Relaxed structures: Pm-3m ScPt3(100) on I-42d CaGeN2(001)

2 cells of ScPt3(100) on 1 of CaGeN2(001), with [01-1] along [010]; the film is strained by −3.3% and −3.3% in the plane and +3.5% along its normal. The learned potential PET-MAD placed the film on the substrate, for up to three pairs of terminations. DFT then relaxed up to 6 Å on each side of the interface, with the rest of the substrate held and the rest of the film rigid, and the same atoms of each slab alone.

The interface (11 Ca, 11 Ge, 22 N, 18 Pt and 6 Sc atoms), relaxed in r2SCAN+rVV10:
68
Lattice="5.4352 0 0 0 5.4352 0 0 0 44.8" pbc="T T F"
N 0.778 1.96 7.1
Ca 2.791 2.735 7.485
Ge 0.262 0.447 7.773
N 1.355 4.582 8.485
N 4.088 0.88 8.576
Ca 0.104 2.784 9.421
Ge 2.734 5.411 9.444
N 3.634 4.009 10.263
N 1.813 1.285 10.4
Ca 5.413 0.003 11.224
Ge 2.728 2.687 11.217
N 4.066 1.784 12.14
N 1.351 3.634 12.066
Ca 2.718 0 12.984
Ge 0 2.718 12.984
N 0.928 1.359 13.867
N 4.507 4.076 13.867
Ge 0 0 14.751
Ca 2.718 2.718 14.751
N 4.076 0.928 15.634
N 1.359 4.507 15.634
Ge 2.718 0 16.517
Ca 0 2.718 16.517
N 1.789 1.359 17.401
N 3.646 4.076 17.401
Ca 0 0 18.284
Ge 2.718 2.718 18.284
N 4.076 1.789 19.168
N 1.359 3.646 19.168
Ca 2.718 0 20.051
Ge 0 2.718 20.051
N 4.49 4.123 20.807
N 0.903 1.399 21.044
Ge 5.371 5.41 21.796
Ca 2.788 2.766 21.87
N 3.996 0.853 22.713
N 1.214 4.502 22.8
Ge 2.678 5.323 23.631
Ca 0.092 2.489 23.656
N 3.587 3.768 24.084
N 1.948 1.078 24.878
Ca 5.327 5.282 24.979
Ge 2.951 2.627 25.426
N 4.656 1.929 25.89
Sc 2.052 0.689 27.331
Sc 4.821 3.241 27.548
Pt 2.066 3.448 27.525
Pt 4.774 0.573 27.613
Pt 0.726 2.018 29.608
Pt 3.412 2.021 29.61
Pt 0.719 4.746 29.582
Pt 3.425 4.744 29.617
Sc 4.787 3.389 31.637
Sc 2.072 0.67 31.657
Pt 4.793 0.67 31.677
Pt 2.065 3.401 31.675
Pt 0.711 2.031 33.72
Pt 3.428 2.031 33.721
Pt 0.711 4.748 33.721
Pt 3.428 4.748 33.72
Pt 4.786 0.674 35.744
Pt 2.069 3.391 35.744
Sc 2.069 0.672 35.807
Sc 4.786 3.39 35.807
Pt 0.711 2.032 37.744
Pt 3.428 2.032 37.743
Pt 0.711 4.749 37.743
Pt 3.429 4.75 37.744

The strained slab of Pm-3m ScPt3(100) alone (18 Pt and 6 Sc atoms), relaxed in r2SCAN+rVV10:
24
Lattice="5.4352 0 0 0 5.4352 0 0 0 24" pbc="T T F"
Sc 2.066 0.668 6.913
Sc 4.783 3.385 6.913
Pt 4.783 0.668 7.001
Pt 2.066 3.385 7.001
Pt 0.707 2.026 9.019
Pt 3.425 2.026 9.019
Pt 0.707 4.744 9.019
Pt 3.425 4.744 9.019
Sc 2.066 0.668 11.066
Pt 4.783 0.668 11.076
Pt 2.066 3.385 11.076
Sc 4.783 3.385 11.066
Pt 0.707 2.027 13.128
Pt 3.425 2.027 13.129
Pt 0.707 4.744 13.129
Pt 3.425 4.744 13.128
Sc 2.065 0.668 15.216
Pt 4.782 0.669 15.152
Pt 2.065 3.387 15.152
Sc 4.782 3.385 15.216
Pt 0.707 2.028 17.153
Pt 3.425 2.027 17.151
Pt 0.707 4.745 17.151
Pt 3.425 4.746 17.153

The interface (11 Ca, 11 Ge, 22 N, 18 Pt and 6 Sc atoms), relaxed in r2SCAN+rVV10:
68
Lattice="5.4352 0 0 0 5.4352 0 0 0 44.8" pbc="T T F"
N 0.778 1.96 6.97
Ca 2.791 2.735 7.355
Ge 0.262 0.447 7.643
N 4.088 0.88 8.445
N 1.355 4.582 8.355
Ca 0.104 2.784 9.291
Ge 2.734 5.411 9.314
N 3.634 4.009 10.133
N 1.813 1.285 10.27
Ca 5.413 0.003 11.094
Ge 2.728 2.687 11.087
N 1.351 3.634 11.936
N 4.066 1.784 12.01
Ca 2.718 0 12.854
Ge 0 2.718 12.854
N 0.928 1.359 13.737
N 4.507 4.076 13.737
Ge 0 0 14.62
Ca 2.718 2.718 14.62
N 4.076 0.928 15.504
N 1.359 4.507 15.504
Ge 2.718 0 16.387
Ca 0 2.718 16.387
N 1.789 1.359 17.271
N 3.646 4.076 17.271
Ca 0 0 18.154
Ge 2.718 2.718 18.154
N 4.076 1.789 19.037
N 1.359 3.646 19.037
Ca 2.718 0 19.921
Ge 0 2.718 19.921
N 0.927 1.36 20.818
N 4.497 4.065 20.802
Ge 5.41 5.433 21.672
Ca 2.679 2.746 21.799
N 4.044 0.919 22.526
N 1.261 4.549 22.689
Ca 5.382 2.668 23.417
Ge 2.711 0.024 23.457
N 3.605 4.028 24.207
N 1.83 1.474 24.254
Ca 0.09 5.393 25.005
Ge 2.787 2.706 25.288
N 4.434 1.999 25.909
Pt 4.671 3.463 27.388
Pt 1.854 3.557 27.353
Pt 4.583 0.735 27.516
Pt 1.859 0.808 27.53
Sc 0.495 2.141 29.519
Pt 3.194 2.201 29.528
Pt 0.415 4.832 29.509
Sc 3.153 4.881 29.507
Pt 1.815 0.794 31.57
Pt 4.529 0.802 31.579
Pt 1.811 3.513 31.578
Pt 4.53 3.52 31.582
Sc 0.456 2.161 33.65
Pt 3.173 2.162 33.634
Pt 0.456 4.88 33.634
Sc 3.174 4.878 33.65
Pt 1.815 0.804 35.698
Pt 4.531 0.803 35.699
Pt 1.813 3.521 35.699
Pt 4.533 3.521 35.698
Pt 3.171 2.164 37.715
Pt 0.454 4.881 37.715
Sc 0.455 2.163 37.896
Sc 3.173 4.881 37.896

The strained slab of Pm-3m ScPt3(100) alone (18 Pt and 6 Sc atoms), relaxed in r2SCAN+rVV10:
24
Lattice="5.4352 0 0 0 5.4352 0 0 0 24" pbc="T T F"
Pt 1.792 0.804 6.795
Pt 4.509 0.804 6.795
Pt 1.792 3.522 6.795
Pt 4.509 3.522 6.795
Sc 0.433 2.163 8.758
Pt 3.15 2.163 8.787
Pt 0.433 4.881 8.787
Sc 3.15 4.881 8.758
Pt 1.792 0.804 10.842
Pt 4.509 0.804 10.841
Pt 1.791 3.522 10.841
Pt 4.509 3.522 10.842
Sc 0.433 2.163 12.908
Pt 3.15 2.164 12.892
Pt 0.432 4.882 12.892
Sc 3.151 4.88 12.908
Pt 1.792 0.806 14.956
Pt 4.508 0.805 14.956
Pt 1.79 3.523 14.956
Pt 4.51 3.523 14.956
Pt 3.148 2.165 16.973
Pt 0.431 4.883 16.973
Sc 0.432 2.165 17.154
Sc 3.15 4.883 17.154
